Relaxed crystal structures

AgBiO2 (P21/m), relaxed in optB86b-vdW:
{"group": "P2_1/m", "cell": {"a": 6.607, "b": 3.571, "c": 6.696, "beta": 115.32}, "sites": [["Ag", "2e", 0.0255, 0.25, 0.1819], ["Bi", "2e", 0.4395, 0.25, 0.7377], ["O", "2e", 0.3705, 0.25, 0.3072], ["O", "2e", 0.684, 0.25, 0.0843]]}

BiGaO3 (Pm), relaxed in optB86b-vdW:
{"group": "Pm", "cell": {"a": 3.753, "b": 3.671, "c": 4.786, "beta": 92.5}, "sites": [["Bi", "1a", 0, 0, 0], ["Ga", "1b", 0.4488, 0.5, 0.5587], ["O", "1a", 0.4463, 0, 0.7058], ["O", "1b", 0.4131, 0.5, 0.1744], ["O", "1b", 0.9502, 0.5, 0.6968]]}

Bi2TiO5 (P4mm), relaxed in optB86b-vdW:
{"group": "P4mm", "cell": {"a": 5.53, "c": 4.11}, "sites": [["Bi", "2c", 0.5, 0, 0], ["Ti", "1a", 0, 0, 0.3803], ["O", "1a", 0, 0, 0.8093], ["O", "4d", 0.2448, 0.2448, 0.276]]}

Bi2O3 (P31c), relaxed in optB86b-vdW:
{"group": "P31c", "cell": {"a": 7.74, "c": 6.037}, "sites": [["Bi", "6c", 0.1953, 0.3482, 0], ["Bi", "2b", "1/3", "2/3", 0.5075], ["O", "6c", 0.2546, 0.12, 0.1174], ["O", "6c", 0.504, 0.4293, 0.7978]]}

NaBiO2 (Fdd2), relaxed in optB86b-vdW:
{"group": "Fdd2", "cell": {"a": 7.002, "b": 10.044, "c": 6.928}, "sites": [["Na", "8a", 0, 0, 0], ["Bi", "8a", 0, 0, 0.4917], ["O", "16b", 0.0254, 0.2399, 0.5207]]}

KBiO2 (Fdd2), relaxed in optB86b-vdW:
{"group": "Fdd2", "cell": {"a": 7.738, "b": 10.363, "c": 7.383}, "sites": [["K", "8a", 0, 0, 0], ["Bi", "8a", 0, 0, 0.4963], ["O", "16b", 0.0514, 0.2268, 0.5498]]}

LiBiO2 (Fdd2), relaxed in optB86b-vdW:
{"group": "Fdd2", "cell": {"a": 6.843, "b": 9.557, "c": 6.645}, "sites": [["Li", "8a", 0, 0, 0.02], ["Bi", "8a", 0, 0, 0.4868], ["O", "16b", 0.027, 0.2523, 0.4835]]}

LiBiO2 (Cc), relaxed in optB86b-vdW:
{"group": "Cc", "cell": {"a": 7.946, "b": 7.627, "c": 5.737, "beta": 137.6}, "sites": [["Bi", "4a", 0.02, 0.8915, 0.04], ["Li", "4a", 0.5732, 0.8639, 0.0367], ["O", "4a", 0.2102, 0.8836, 0.6159], ["O", "4a", 0.7531, 0.979, 0.4787]]}

SrBi2O4 (C2), relaxed in optB86b-vdW:
{"group": "C2", "cell": {"a": 7.37, "b": 7.105, "c": 6.183, "beta": 126.52}, "sites": [["Sr", "2a", 0, 0, 0], ["Bi", "2a", 0, 0.4954, 0], ["Bi", "2b", 0, 0.2429, 0.5], ["O", "4c", 0.2779, 0.5367, 0.4786], ["O", "4c", 0.3032, 0.7828, 0.0276]]}

BiAlO3 (Pnma), relaxed in optB86b-vdW:
{"group": "Pnma", "cell": {"a": 5.394, "b": 7.587, "c": 5.352}, "sites": [["Bi", "4c", 0.0349, 0.25, 0.9937], ["Al", "4b", 0, 0, 0.5], ["O", "4c", 0.4866, 0.25, 0.0636], ["O", "8d", 0.281, 0.0333, 0.7182]]}

BiAlO3 (Pbam), relaxed in optB86b-vdW:
{"group": "Pbam", "cell": {"a": 5.375, "b": 10.823, "c": 7.564}, "sites": [["Bi", "4g", 0.7238, 0.1295, 0], ["Bi", "4h", 0.7279, 0.1218, 0.5], ["Al", "8i", 0.2498, 0.1239, 0.2515], ["O", "4g", 0.2903, 0.095, 0], ["O", "4h", 0.268, 0.1565, 0.5], ["O", "8i", 0.0307, 0.2581, 0.2182], ["O", "4f", 0, 0.5, 0.2925], ["O", "4e", 0, 0, 0.2776]]}

BiGaO3 (R3c), relaxed in optB86b-vdW:
{"group": "R3c", "cell": {"a": 5.558, "c": 13.732}, "sites": [["Bi", "6a", 0, 0, 0], ["Ga", "6a", 0, 0, 0.2264], ["O", "18b", 0.5753, 0.0176, 0.9588]]}

BiGaO3 (I4/m), relaxed in optB86b-vdW:
{"group": "I4/m", "cell": {"a": 12.172, "c": 3.678}, "sites": [["Bi", "8h", 0.1545, 0.1643, 0], ["Ga", "8h", 0.143, 0.4811, 0], ["O", "8h", 0.0388, 0.6086, 0], ["O", "8h", 0.2157, 0.3295, 0], ["O", "8h", 0.2854, 0.5472, 0]]}
